Relaxed crystal structures

Zr2WC3 (C2/m), relaxed in r2SCAN:
{"group": "C2/m", "cell": {"a": 5.592, "b": 9.696, "c": 5.61, "beta": 109.48}, "sites": [["W", "4g", 0, 0.1681, 0], ["Zr", "2b", 0, 0.5, 0], ["Zr", "2c", 0, 0, 0.5], ["Zr", "4h", 0, 0.6656, 0.5], ["C", "4i", 0.2359, 0, 0.2328], ["C", "8j", 0.2493, 0.3291, 0.2382]]}

Zr4WC5 (C2/m), relaxed in r2SCAN:
{"group": "C2/m", "cell": {"a": 10.853, "b": 3.271, "c": 8.017, "beta": 119.66}, "sites": [["W", "2a", 0, 0, 0], ["Zr", "4i", 0.1983, 0, 0.8035], ["Zr", "4i", 0.3984, 0, 0.6002], ["C", "4i", 0.1935, 0, 0.2869], ["C", "4i", 0.5934, 0, 0.9055], ["C", "2c", 0, 0, 0.5]]}

ZrTa2C3 (C2/m), relaxed in PBEsol:
{"group": "C2/m", "cell": {"a": 5.517, "b": 9.555, "c": 5.529, "beta": 109.45}, "sites": [["Zr", "4g", 0, 0.1666, 0], ["Ta", "2b", 0, 0.5, 0], ["Ta", "2c", 0, 0, 0.5], ["Ta", "4h", 0, 0.6681, 0.5], ["C", "4i", 0.2592, 0, 0.2605], ["C", "8j", 0.2497, 0.3362, 0.2579]]}

ZrTa2C3 (C2/c), relaxed in r2SCAN:
{"group": "C2/c", "cell": {"a": 5.549, "b": 9.615, "c": 10.66, "beta": 100.03}, "sites": [["Zr", "4e", 0, 0.4169, 0.25], ["Zr", "4e", 0, 0.75, 0.25], ["Ta", "4e", 0, 0.0838, 0.25], ["Ta", "4d", 0.25, 0.25, 0.5], ["Ta", "8f", 0.2519, 0.0839, -0.0003], ["C", "8f", 0.1205, 0.247, 0.1209], ["C", "8f", 0.1296, 0.5834, 0.1209], ["C", "8f", 0.1202, 0.9197, 0.1196]]}
